Relaxed structures from a DFT study of interstitial H at the C core of the basal 30° Shockley partial in SiC (P63mc)

They can include metastable forms and reference structures, such as a clean host or a free molecule. Learned potentials proposed many of the starting structures, and made any amorphous part.

The defect in the dipole's cell (C448HSi448, net moment 1 μB), relaxed in r2SCAN:
897
Lattice="19.1785 -20.1684 -0.681 18.2296 20.1684 0.7312 0 0 12.3107" pbc="T T T"
Si 20.817 -2.199 0.131
C 15.381 -0.33 0.073
Si 11.827 0.284 0.072
C 17.268 -17.956 0.194
Si 20.835 -17.333 0.199
C 20.897 -5.352 0.241
Si 19.105 -4.728 0.227
C 19.052 -2.833 0.155
C 24.432 -2.799 0.184
Si 15.483 -2.219 0.185
Si 26.208 -2.136 0.197
C 15.551 -15.434 0.287
C 20.887 -15.442 0.252
Si 19.113 -14.808 0.262
C 19.14 -12.913 0.292
C 24.499 -12.922 0.317
Si 15.584 -12.287 0.325
Si 20.925 -12.289 0.293
C 15.591 -10.402 0.324
C 20.932 -10.397 0.303
Si 17.368 -9.771 0.302
Si 22.713 -9.761 0.325
C 17.36 -7.878 0.283
C 22.706 -7.86 0.318
Si 15.58 -7.259 0.297
Si 20.918 -7.243 0.284
C 15.558 -5.373 0.268
Si 13.777 -4.751 0.308
Si 24.473 -4.695 0.278
C 13.73 -2.857 0.265
C 13.805 -12.903 0.364
C 10.257 -10.39 0.427
C 26.287 -10.401 0.387
Si 12.036 -9.772 0.375
C 12.032 -7.889 0.355
Si 10.254 -7.279 0.414
Si 26.284 -7.21 0.393
C 10.251 -5.402 0.422
C 26.28 -5.298 0.359
Si 10.232 -2.329 0.435
C 10.235 -0.503 0.421
Si 28.07 -9.767 0.453
C 28.066 -7.854 0.479
Si 8.474 -4.788 0.507
Si 29.894 -4.698 0.545
C 31.672 -5.35 0.599
C 8.475 -2.916 0.565
C 29.939 -2.801 0.605
C 3.224 -2.842 0.669
Si 5.005 -2.22 0.655
Si 31.752 -2.191 0.692
C 5.094 -0.325 0.748
C 31.879 -0.296 0.839
Si 3.334 0.313 0.776
Si 8.634 0.275 0.761
Si 35.419 0.322 0.841
Si 30.141 0.345 0.912
C 3.427 2.203 0.878
C 8.826 2.143 1.019
C 30.201 2.243 1.026
Si 7.039 2.803 0.954
Si 33.738 2.846 0.963
C 7.083 4.696 1.004
Si 5.298 5.344 0.97
Si 7.11 7.863 1.044
Si 28.479 2.972 1.143
Si 10.695 5.298 1.128
Si 32.016 5.375 1.07
C 10.689 7.213 1.127
C 28.49 4.828 1.164
Si 26.709 5.421 1.241
C 26.708 7.298 1.232
Si 12.472 7.855 1.208
Si 28.487 7.905 1.173
C 12.464 9.755 1.218
Si 24.926 10.4 1.228
C 24.928 12.282 1.224
Si 12.472 12.924 1.25
C 24.998 2.253 1.315
C 12.495 4.684 1.259
C 23.182 4.754 1.322
Si 16.077 5.351 1.327
Si 21.404 5.374 1.342
C 16.052 7.247 1.284
C 21.384 7.266 1.31
Si 17.828 7.877 1.305
Si 23.154 7.898 1.285
C 17.818 9.766 1.294
C 23.149 9.777 1.267
Si 14.248 10.391 1.263
Si 19.596 10.4 1.294
C 14.252 12.292 1.284
C 19.603 12.293 1.302
Si 17.827 12.916 1.31
Si 23.159 12.91 1.271
C 17.852 14.806 1.342
C 23.175 14.794 1.303
Si 16.08 15.439 1.341
Si 21.411 15.433 1.34
Si 25.073 0.353 1.436
C 14.339 2.189 1.42
C 19.706 2.216 1.426
Si 12.519 2.786 1.354
Si 17.918 2.837 1.424
Si 23.223 2.866 1.371
C 17.865 4.727 1.357
C 16.131 17.335 1.403
Si 17.921 17.965 1.42
C 23.343 -0.297 1.525
Si 19.806 0.321 1.53
C 18 19.86 1.499
C 18.056 -0.321 1.566
Si 14.463 0.297 1.599
C 19.93 -17.958 1.723
Si 18.165 -17.328 1.741
C 16.392 -2.846 1.724
C 21.731 -2.822 1.692
Si 18.149 -2.21 1.68
Si 23.501 -2.181 1.688
C 12.692 -0.358 1.7
C 18.214 -15.438 1.795
Si 16.445 -14.805 1.825
Si 21.789 -14.812 1.801
C 21.816 -12.913 1.831
Si 18.251 -12.289 1.835
C 18.259 -10.401 1.839
Si 20.038 -9.767 1.839
C 14.697 -7.884 1.846
C 20.03 -7.871 1.824
Si 18.247 -7.252 1.815
C 18.225 -5.364 1.777
C 23.582 -5.333 1.819
Si 16.441 -4.739 1.788
Si 21.782 -4.717 1.774
C 27.206 -2.72 1.817
Si 12.835 -2.242 1.811
C 16.47 -12.912 1.855
Si 12.923 -12.275 1.914
Si 23.604 -12.291 1.854
C 12.927 -10.398 1.905
C 23.609 -10.394 1.871
Si 14.703 -9.773 1.866
Si 25.393 -9.758 1.916
C 25.387 -7.846 1.921
Si 12.917 -7.272 1.883
Si 23.597 -7.229 1.862
C 12.903 -5.391 1.866
Si 27.191 -4.653 1.905
Si 9.364 -9.774 1.974
C 9.362 -7.897 1.959
Si 7.587 -7.279 2.025
Si 28.965 -7.223 2.036
Si 11.124 -4.783 1.958
C 11.092 -2.887 1.988
C 7.593 -5.405 2.052
C 28.975 -5.317 2.053
Si 5.834 -4.752 2.112
Si 7.643 -2.256 2.142
Si 29.051 -2.158 2.145
Si 32.58 -4.721 2.162
C 5.864 -2.859 2.176
C 32.631 -2.824 2.23
Si 2.348 -2.207 2.219
Si 34.43 -2.2 2.269
C 7.743 -0.36 2.269
C 2.422 -0.312 2.294
Si 0.667 0.32 2.317
Si 5.986 0.295 2.311
Si 27.635 0.551 2.348
C 34.518 -0.305 2.368
Si 32.761 0.33 2.404
Si 4.335 2.827 2.438
C 29.273 -0.292 2.456
C 6.111 2.184 2.458
C 32.844 2.22 2.497
C 4.389 4.719 2.493
Si 9.774 2.736 2.635
Si 31.091 2.862 2.567
C 9.789 4.652 2.635
C 31.124 4.751 2.615
Si 7.998 5.314 2.567
C 8.006 7.225 2.589
C 27.619 2.37 2.706
Si 29.369 5.419 2.695
C 29.376 7.296 2.703
Si 9.792 7.851 2.656
C 9.786 9.757 2.682
Si 11.569 10.394 2.747
Si 25.851 2.918 2.825
C 25.827 4.792 2.798
Si 13.395 5.33 2.799
Si 24.054 5.398 2.845
C 13.375 7.232 2.761
C 18.721 7.256 2.85
C 24.043 7.283 2.821
Si 15.154 7.867 2.811
Si 20.493 7.885 2.846
Si 25.817 7.904 2.778
C 15.143 9.76 2.808
C 20.486 9.771 2.831
C 25.815 9.778 2.759
Si 16.925 10.395 2.83
Si 22.262 10.403 2.811
C 11.569 12.302 2.774
C 16.931 12.292 2.844
C 22.267 12.292 2.813
Si 15.152 12.916 2.832
Si 20.495 12.916 2.841
C 11.602 2.133 2.893
C 22.357 2.231 2.929
Si 15.24 2.825 2.946
C 15.191 4.715 2.866
C 20.528 4.737 2.892
Si 18.746 5.362 2.888
C 15.177 14.809 2.864
C 20.516 14.803 2.873
Si 18.748 15.437 2.89
C 18.795 17.331 2.948
C 26.054 -0.246 2.99
Si 22.447 0.336 3.044
C 17.04 2.207 2.973
Si 20.578 2.848 2.95
C 15.415 -0.336 3.126
C 20.701 -0.311 3.088
Si 17.157 0.311 3.085
C 19.052 -2.834 3.233
Si 20.816 -2.198 3.21
C 17.268 -17.956 3.271
Si 20.83 -17.33 3.276
C 20.884 -15.439 3.33
Si 19.111 -14.807 3.34
C 15.568 -5.379 3.344
C 20.897 -5.353 3.32
Si 19.106 -4.729 3.305
C 13.754 -2.874 3.329
C 24.448 -2.786 3.261
Si 15.499 -2.224 3.254
Si 26.236 -2.117 3.281
Si 11.787 0.247 3.282
C 15.552 -15.433 3.364
C 13.806 -12.904 3.442
C 19.139 -12.912 3.37
C 24.498 -12.921 3.395
Si 15.585 -12.289 3.401
Si 20.924 -12.288 3.371
C 15.593 -10.405 3.4
C 20.931 -10.397 3.381
Si 17.37 -9.773 3.379
Si 22.713 -9.762 3.403
C 12.033 -7.897 3.432
C 17.364 -7.88 3.36
C 22.705 -7.861 3.396
Si 15.585 -7.264 3.375
Si 20.918 -7.244 3.362
C 26.282 -5.298 3.435
Si 13.789 -4.764 3.382
Si 24.479 -4.689 3.355
C 10.256 -10.391 3.505
C 26.287 -10.401 3.465
Si 12.037 -9.778 3.452
Si 28.07 -9.766 3.531
Si 10.251 -7.296 3.488
Si 26.285 -7.21 3.47
C 10.245 -5.431 3.496
C 28.066 -7.854 3.556
Si 8.475 -4.795 3.589
Si 29.893 -4.699 3.628
Si 10.231 -2.328 3.602
C 31.672 -5.35 3.677
C 8.472 -2.92 3.656
C 3.212 -2.845 3.745
C 29.935 -2.802 3.695
Si 4.988 -2.22 3.731
Si 31.748 -2.186 3.777
C 5.053 -0.325 3.814
Si 3.311 0.315 3.847
C 31.859 -0.292 3.935
Si 8.578 0.261 3.87
Si 35.42 0.322 3.917
Si 30.101 0.353 4.007
C 3.419 2.206 3.956
Si 7.029 2.806 4.034
Si 33.738 2.847 4.04
Si 5.296 5.346 4.048
C 8.807 2.139 4.099
C 30.204 2.241 4.111
C 7.079 4.698 4.082
Si 32.017 5.375 4.147
Si 7.11 7.863 4.122
C 10.211 -0.513 4.154
Si 28.474 2.928 4.23
C 28.485 4.803 4.245
Si 10.7 5.3 4.202
C 10.691 7.214 4.204
C 12.503 4.689 4.329
Si 26.711 5.415 4.319
C 26.708 7.295 4.31
Si 12.473 7.855 4.284
Si 28.486 7.906 4.25
C 12.464 9.755 4.295
C 23.148 9.777 4.344
Si 14.248 10.391 4.341
Si 24.925 10.399 4.306
C 24.927 12.28 4.302
Si 12.472 12.924 4.328
Si 23.157 12.908 4.348
C 24.998 2.262 4.39
Si 12.537 2.795 4.42
Si 23.224 2.866 4.446
C 17.866 4.727 4.435
C 23.181 4.754 4.399
Si 16.078 5.35 4.403
Si 21.404 5.374 4.419
C 16.052 7.247 4.361
C 21.383 7.266 4.387
Si 17.828 7.877 4.382
Si 23.153 7.897 4.362
C 17.818 9.766 4.371
Si 19.596 10.4 4.371
C 14.253 12.292 4.361
C 19.603 12.293 4.379
Si 17.827 12.916 4.388
C 17.852 14.805 4.42
C 23.171 14.791 4.379
Si 16.08 15.439 4.419
Si 21.407 15.431 4.417
Si 25.112 0.37 4.497
C 14.359 2.191 4.49
C 19.707 2.216 4.504
Si 17.919 2.837 4.502
C 16.131 17.334 4.48
Si 17.92 17.965 4.498
C 18.053 -0.32 4.647
C 23.362 -0.288 4.586
Si 19.804 0.321 4.61
C 18 19.86 4.576
C 12.85 -0.372 4.732
Si 14.542 0.295 4.652
C 19.928 -17.958 4.802
Si 18.163 -17.328 4.82
C 16.394 -2.846 4.803
C 21.734 -2.819 4.768
Si 18.15 -2.209 4.759
Si 23.505 -2.173 4.761
C 18.213 -15.438 4.874
Si 16.444 -14.805 4.903
Si 21.786 -14.809 4.879
C 16.469 -12.912 4.933
C 21.816 -12.912 4.909
Si 18.25 -12.289 4.914
Si 23.605 -12.292 4.932
C 18.259 -10.401 4.918
C 23.609 -10.394 4.949
Si 14.708 -9.779 4.944
Si 20.038 -9.767 4.917
C 14.708 -7.896 4.923
C 20.031 -7.871 4.902
Si 18.248 -7.253 4.893
Si 23.597 -7.229 4.938
C 12.931 -5.426 4.94
C 18.226 -5.365 4.856
C 23.583 -5.334 4.894
Si 16.442 -4.74 4.867
Si 21.784 -4.715 4.851
C 27.197 -2.73 4.898
Si 12.879 -2.267 4.873
Si 12.924 -12.276 4.991
C 12.929 -10.399 4.984
Si 25.393 -9.758 4.994
C 9.361 -7.9 5.04
C 25.388 -7.846 4.999
Si 12.931 -7.292 4.959
Si 11.156 -4.848 5.016
Si 27.188 -4.657 4.983
C 11.172 -3.018 5.016
Si 9.363 -9.776 5.053
Si 7.587 -7.28 5.104
Si 28.964 -7.224 5.114
C 7.588 -5.407 5.13
C 28.973 -5.321 5.131
Si 5.826 -4.756 5.188
Si 32.582 -4.723 5.239
Si 7.599 -2.253 5.209
Si 29.022 -2.147 5.224
C 5.838 -2.869 5.25
C 32.636 -2.827 5.305
Si 2.345 -2.208 5.299
Si 34.433 -2.2 5.346
C 7.599 -0.36 5.314
C 2.419 -0.312 5.377
C 34.527 -0.305 5.444
Si 0.664 0.32 5.398
Si 5.912 0.303 5.382
C 29.161 -0.262 5.517
Si 32.773 0.331 5.473
C 6.094 2.189 5.535
Si 4.327 2.834 5.517
C 32.848 2.221 5.575
Si 31.095 2.864 5.642
C 4.385 4.723 5.571
Si 8.002 5.311 5.642
Si 9.799 2.738 5.695
C 9.797 4.653 5.708
C 31.126 4.752 5.692
C 8.008 7.224 5.666
Si 9.793 7.851 5.734
C 27.59 2.373 5.779
Si 29.371 5.421 5.764
C 13.375 7.232 5.839
C 29.377 7.297 5.778
C 9.787 9.757 5.759
C 25.814 9.777 5.837
Si 11.569 10.394 5.825
C 10.243 -0.522 5.912
Si 25.837 2.929 5.9
C 15.192 4.715 5.945
C 25.821 4.798 5.878
Si 13.396 5.33 5.877
Si 24.05 5.401 5.923
C 18.721 7.256 5.928
C 24.041 7.284 5.899
Si 15.154 7.867 5.889
Si 20.493 7.885 5.924
Si 25.816 7.903 5.855
C 15.144 9.76 5.885
C 20.485 9.771 5.909
Si 16.925 10.395 5.908
Si 22.262 10.403 5.889
C 11.569 12.301 5.852
C 16.931 12.292 5.922
C 22.267 12.291 5.891
Si 15.153 12.916 5.91
Si 20.494 12.915 5.919
C 15.178 14.808 5.942
C 25.947 -0.284 6.046
C 11.642 2.154 5.952
C 22.36 2.231 6.007
Si 15.243 2.826 6.023
Si 20.579 2.848 6.029
C 20.528 4.736 5.97
Si 18.746 5.361 5.966
C 20.515 14.802 5.951
Si 18.747 15.437 5.969
C 18.792 17.331 6.027
Si 22.458 0.336 6.114
Si 27.589 0.555 6.142
C 17.042 2.207 6.052
C 15.421 -0.332 6.22
C 20.708 -0.31 6.165
Si 11.881 0.263 6.181
Si 17.16 0.312 6.175
C 19.053 -2.833 6.312
C 24.431 -2.799 6.34
Si 15.503 -2.221 6.337
Si 20.818 -2.198 6.287
C 17.267 -17.956 6.351
Si 20.83 -17.329 6.355
C 15.551 -15.434 6.443
C 20.884 -15.439 6.408
Si 19.111 -14.807 6.418
C 19.139 -12.912 6.448
Si 20.924 -12.288 6.449
C 17.364 -7.88 6.439
Si 20.919 -7.243 6.44
C 15.569 -5.379 6.423
C 20.897 -5.352 6.397
Si 19.106 -4.728 6.383
Si 24.473 -4.695 6.434
C 13.759 -2.872 6.414
Si 26.208 -2.136 6.352
C 13.805 -12.904 6.521
C 24.501 -12.925 6.472
Si 15.584 -12.289 6.481
C 15.593 -10.405 6.48
C 20.931 -10.397 6.46
C 26.287 -10.402 6.542
Si 12.037 -9.778 6.531
Si 17.37 -9.773 6.458
Si 22.713 -9.761 6.481
C 12.034 -7.898 6.51
C 22.706 -7.86 6.474
Si 15.586 -7.264 6.452
Si 26.284 -7.21 6.549
C 26.28 -5.298 6.515
Si 13.79 -4.764 6.459
Si 10.258 -2.34 6.485
C 10.256 -10.392 6.584
Si 28.07 -9.767 6.608
C 28.066 -7.854 6.634
Si 10.251 -7.296 6.569
C 10.247 -5.43 6.569
Si 8.48 -4.788 6.655
Si 29.895 -4.698 6.7
C 8.486 -2.906 6.7
C 31.672 -5.349 6.754
C 3.212 -2.845 6.825
C 29.939 -2.8 6.76
Si 4.986 -2.22 6.811
Si 31.753 -2.191 6.847
Si 8.636 0.246 6.759
C 5.044 -0.326 6.907
Si 3.307 0.315 6.936
C 31.879 -0.296 6.994
Si 35.419 0.322 6.998
C 3.418 2.206 7.035
Si 30.142 0.345 7.067
Si 7.046 2.788 7.103
Si 33.738 2.846 7.119
Si 5.301 5.34 7.124
C 8.846 2.112 7.154
C 30.201 2.243 7.182
C 7.089 4.686 7.157
Si 32.016 5.375 7.226
Si 7.111 7.862 7.199
Si 28.479 2.972 7.298
C 28.49 4.828 7.319
Si 10.701 5.299 7.28
C 10.69 7.214 7.282
Si 28.487 7.904 7.329
C 12.503 4.692 7.409
Si 26.709 5.42 7.397
C 16.052 7.247 7.439
C 26.707 7.297 7.388
Si 12.473 7.855 7.362
Si 23.153 7.897 7.441
C 12.464 9.755 7.373
C 17.817 9.766 7.449
C 23.148 9.776 7.423
Si 14.248 10.391 7.418
Si 19.596 10.4 7.449
Si 24.925 10.398 7.384
C 14.253 12.292 7.439
C 24.927 12.28 7.381
Si 12.472 12.924 7.405
Si 23.157 12.908 7.427
C 24.998 2.253 7.471
Si 12.54 2.799 7.495
Si 23.223 2.866 7.527
C 17.865 4.727 7.513
C 23.182 4.753 7.478
Si 16.077 5.351 7.482
Si 21.404 5.373 7.498
C 21.383 7.265 7.465
Si 17.828 7.877 7.46
C 19.603 12.293 7.458
Si 17.827 12.916 7.466
C 17.851 14.805 7.498
C 23.17 14.79 7.459
Si 16.08 15.439 7.497
Si 21.406 15.431 7.496
Si 25.073 0.353 7.592
C 14.355 2.192 7.567
C 19.707 2.217 7.583
Si 17.919 2.838 7.58
C 16.13 17.335 7.559
Si 17.92 17.965 7.578
C 18.057 -0.32 7.73
C 23.342 -0.296 7.681
Si 14.492 0.297 7.722
Si 19.806 0.321 7.69
C 17.999 19.86 7.659
C 21.73 -2.821 7.849
Si 18.15 -2.209 7.84
Si 23.501 -2.181 7.844
C 12.743 -0.354 7.787
C 19.929 -17.958 7.881
Si 18.165 -17.328 7.898
C 18.226 -5.364 7.934
Si 16.441 -4.738 7.946
Si 21.782 -4.717 7.93
C 16.393 -2.844 7.885
Si 12.847 -2.244 7.937
C 18.214 -15.438 7.951
Si 16.445 -14.805 7.981
Si 21.79 -14.812 7.956
C 16.47 -12.912 8.012
C 21.817 -12.914 7.986
Si 18.251 -12.289 7.992
Si 23.606 -12.293 8.009
C 18.259 -10.401 7.996
C 23.609 -10.395 8.026
Si 14.704 -9.774 8.022
Si 20.038 -9.767 7.995
C 14.7 -7.886 8.001
C 20.03 -7.871 7.98
Si 12.921 -7.275 8.036
Si 18.248 -7.252 7.971
Si 23.597 -7.229 8.017
C 12.91 -5.397 8.016
C 23.582 -5.333 7.975
C 27.206 -2.72 7.972
Si 12.923 -12.275 8.07
C 12.928 -10.398 8.063
Si 9.364 -9.774 8.132
Si 25.393 -9.759 8.071
C 9.362 -7.897 8.12
C 25.387 -7.847 8.077
Si 11.134 -4.789 8.077
Si 27.191 -4.653 8.06
C 11.11 -2.906 8.058
Si 7.589 -7.276 8.179
Si 28.965 -7.223 8.191
C 7.595 -5.401 8.203
C 28.975 -5.317 8.208
Si 5.834 -4.751 8.263
Si 32.58 -4.721 8.317
C 5.863 -2.861 8.321
Si 7.64 -2.249 8.273
Si 29.051 -2.158 8.301
C 7.732 -0.354 8.35
C 32.631 -2.824 8.385
Si 2.348 -2.208 8.379
Si 34.43 -2.2 8.425
H 10.057 -0.49 8.36
Si 5.986 0.293 8.433
C 2.422 -0.312 8.462
C 34.519 -0.305 8.525
Si 0.667 0.32 8.48
Si 27.635 0.551 8.503
C 29.273 -0.292 8.611
Si 32.761 0.33 8.56
C 6.116 2.181 8.608
Si 4.339 2.826 8.591
C 4.391 4.717 8.647
C 32.844 2.22 8.653
Si 31.091 2.862 8.723
Si 8.003 5.309 8.718
C 8.008 7.222 8.743
Si 9.798 2.728 8.774
C 9.796 4.647 8.784
C 31.124 4.751 8.771
Si 9.792 7.851 8.811
C 9.787 9.756 8.837
C 27.619 2.369 8.861
Si 29.369 5.419 8.851
C 13.375 7.234 8.917
C 29.376 7.296 8.86
Si 25.817 7.904 8.933
C 25.815 9.778 8.915
Si 11.569 10.394 8.903
C 11.569 12.301 8.929
C 11.64 2.159 9.033
Si 25.851 2.919 8.981
C 15.19 4.715 9.023
C 20.527 4.737 9.049
C 25.827 4.792 8.954
Si 13.395 5.332 8.955
Si 18.745 5.362 9.045
Si 24.054 5.398 9
C 18.72 7.256 9.006
C 24.043 7.283 8.977
Si 15.154 7.867 8.967
Si 20.493 7.885 9.002
C 15.144 9.76 8.963
C 20.485 9.771 8.987
Si 16.925 10.395 8.986
Si 22.261 10.403 8.967
C 16.931 12.292 9
C 22.267 12.291 8.97
Si 15.152 12.916 8.988
Si 20.495 12.916 8.998
C 15.177 14.808 9.02
C 20.516 14.802 9.03
Si 18.748 15.437 9.047
C 26.054 -0.246 9.146
C 17.037 2.207 9.13
C 22.356 2.231 9.085
Si 15.239 2.824 9.102
Si 20.577 2.848 9.107
C 18.794 17.331 9.106
C 20.699 -0.311 9.247
Si 17.144 0.311 9.247
Si 22.446 0.336 9.201
C 15.392 -0.33 9.29
Si 11.879 0.281 9.323
C 17.268 -17.956 9.428
Si 20.836 -17.333 9.432
C 19.05 -2.833 9.392
C 24.448 -2.786 9.416
Si 15.487 -2.219 9.412
Si 20.814 -2.198 9.367
Si 26.236 -2.117 9.436
C 10.239 -0.502 9.442
C 15.552 -15.434 9.52
C 20.887 -15.442 9.485
Si 19.113 -14.809 9.495
C 19.14 -12.913 9.525
C 24.5 -12.924 9.55
Si 20.925 -12.289 9.526
C 20.931 -10.397 9.537
Si 17.368 -9.771 9.535
C 17.361 -7.878 9.516
Si 15.581 -7.259 9.53
Si 20.918 -7.243 9.518
C 15.561 -5.373 9.5
C 20.896 -5.353 9.476
Si 13.78 -4.753 9.536
Si 19.104 -4.728 9.462
Si 24.479 -4.689 9.511
C 13.734 -2.859 9.486
C 13.806 -12.903 9.598
Si 15.584 -12.287 9.558
C 15.592 -10.403 9.557
C 26.287 -10.402 9.619
Si 12.036 -9.772 9.608
Si 22.713 -9.762 9.558
C 12.033 -7.89 9.588
C 22.705 -7.861 9.552
Si 10.255 -7.279 9.643
Si 26.285 -7.21 9.625
C 10.252 -5.404 9.643
C 26.282 -5.298 9.591
Si 10.248 -2.337 9.643
C 10.257 -10.388 9.662
Si 28.07 -9.767 9.686
C 28.066 -7.854 9.711
Si 8.477 -4.784 9.736
C 31.672 -5.35 9.832
Si 29.893 -4.699 9.783
C 8.482 -2.909 9.788
C 3.224 -2.842 9.901
C 29.935 -2.802 9.85
Si 5.006 -2.22 9.884
Si 31.747 -2.186 9.932
Si 8.634 0.264 9.95
C 5.097 -0.326 9.973
Si 3.336 0.312 10.007
C 31.859 -0.293 10.091
Si 35.421 0.322 10.075
C 3.429 2.203 10.111
Si 30.101 0.353 10.162
C 8.834 2.132 10.244
Si 7.045 2.798 10.182
Si 33.738 2.847 10.196
C 7.086 4.692 10.235
Si 5.301 5.342 10.202
C 30.204 2.241 10.266
Si 32.017 5.375 10.303
Si 7.111 7.862 10.276
Si 28.474 2.928 10.385
C 28.485 4.803 10.401
Si 10.698 5.298 10.358
C 10.689 7.213 10.359
Si 12.472 7.854 10.441
Si 28.487 7.907 10.407
C 24.998 2.262 10.545
C 12.501 4.695 10.488
Si 26.712 5.416 10.475
C 16.051 7.246 10.518
C 21.384 7.266 10.543
C 26.709 7.296 10.465
Si 17.827 7.877 10.538
Si 23.153 7.898 10.518
C 12.464 9.754 10.451
C 17.817 9.766 10.527
C 23.149 9.777 10.5
Si 14.248 10.391 10.496
Si 19.596 10.4 10.527
Si 24.926 10.401 10.461
C 14.252 12.292 10.517
C 19.603 12.293 10.536
C 24.929 12.283 10.457
Si 12.471 12.924 10.483
Si 17.827 12.916 10.544
Si 23.159 12.91 10.504
C 23.175 14.794 10.535
C 14.351 2.195 10.648
Si 12.535 2.805 10.577
Si 23.224 2.867 10.602
C 17.863 4.726 10.591
C 23.182 4.755 10.555
Si 16.075 5.349 10.561
Si 21.404 5.374 10.575
C 17.852 14.805 10.576
Si 16.081 15.439 10.575
Si 21.411 15.433 10.572
C 16.132 17.334 10.636
C 23.363 -0.288 10.741
Si 25.113 0.371 10.653
C 19.703 2.216 10.661
Si 17.915 2.836 10.659
Si 17.921 17.965 10.655
C 18.001 19.86 10.736
C 18.041 -0.32 10.808
Si 14.497 0.301 10.818
Si 19.796 0.321 10.768
C 21.734 -2.819 10.924
Si 18.142 -2.208 10.917
Si 23.506 -2.173 10.916
C 12.766 -0.349 10.892
C 19.933 -17.959 10.957
Si 18.166 -17.329 10.975
C 18.215 -15.439 11.029
Si 21.79 -14.813 11.034
Si 18.245 -7.251 11.049
C 18.221 -5.362 11.012
C 23.583 -5.334 11.049
Si 16.435 -4.736 11.023
Si 21.784 -4.715 11.006
C 16.381 -2.841 10.962
Si 12.847 -2.24 11.03
Si 16.445 -14.805 11.059
C 16.47 -12.912 11.089
C 21.817 -12.914 11.064
Si 12.924 -12.273 11.147
Si 18.251 -12.289 11.069
Si 23.605 -12.292 11.087
C 12.928 -10.395 11.139
C 18.259 -10.4 11.073
C 23.609 -10.395 11.104
Si 14.704 -9.772 11.1
Si 20.038 -9.767 11.072
Si 25.393 -9.758 11.149
C 14.699 -7.885 11.078
C 20.029 -7.87 11.058
Si 12.921 -7.272 11.115
Si 23.598 -7.229 11.093
C 12.91 -5.394 11.097
Si 27.188 -4.657 11.138
C 27.197 -2.73 11.053
Si 9.366 -9.768 11.209
C 9.366 -7.887 11.195
C 25.388 -7.846 11.154
Si 11.135 -4.79 11.172
C 11.115 -2.917 11.176
Si 7.589 -7.275 11.257
Si 28.964 -7.224 11.269
C 7.595 -5.402 11.282
C 28.973 -5.321 11.286
Si 5.835 -4.751 11.342
Si 32.582 -4.723 11.394
C 5.865 -2.86 11.404
Si 7.641 -2.254 11.363
Si 29.022 -2.147 11.38
C 32.636 -2.827 11.461
Si 2.355 -2.207 11.454
Si 34.432 -2.2 11.501
C 7.741 -0.36 11.476
C 2.436 -0.312 11.533
Si 5.992 0.297 11.533
C 34.526 -0.306 11.599
Si 0.674 0.318 11.554
Si 32.772 0.331 11.629
C 29.161 -0.262 11.672
C 6.117 2.184 11.688
C 32.847 2.221 11.73
Si 4.34 2.826 11.67
C 4.391 4.718 11.725
Si 31.095 2.864 11.797
C 31.126 4.752 11.848
Si 8 5.313 11.798
C 8.007 7.224 11.822
C 27.59 2.373 11.934
Si 9.787 2.739 11.857
C 9.792 4.653 11.865
Si 29.371 5.422 11.919
C 29.377 7.298 11.934
Si 9.792 7.851 11.889
C 9.786 9.757 11.915
C 25.821 4.799 12.033
Si 13.392 5.329 12.037
C 13.373 7.231 11.997
Si 15.153 7.867 12.045
Si 25.818 7.906 12.01
C 15.143 9.76 12.041
C 25.816 9.781 11.992
Si 11.569 10.394 11.98
Si 22.262 10.404 12.044
C 11.569 12.301 12.007
C 22.268 12.293 12.046
C 11.623 2.161 12.108
Si 25.837 2.929 12.055
C 15.188 4.714 12.103
C 20.528 4.737 12.125
Si 18.746 5.362 12.122
Si 24.051 5.402 12.078
C 18.721 7.256 12.083
C 24.042 7.286 12.054
Si 20.494 7.885 12.08
C 20.486 9.772 12.064
Si 16.925 10.395 12.063
C 16.931 12.291 12.078
Si 15.152 12.916 12.066
Si 20.495 12.917 12.075
C 15.178 14.808 12.097
C 20.518 14.804 12.107
Si 18.75 15.438 12.124
C 25.947 -0.284 12.201
C 17.033 2.207 12.21
C 22.36 2.231 12.162
Si 15.233 2.824 12.184
Si 20.579 2.848 12.184
C 18.798 17.332 12.183
C 20.707 -0.311 12.318
Si 17.138 0.312 12.333
Si 22.457 0.336 12.268
Si 27.589 0.555 12.297
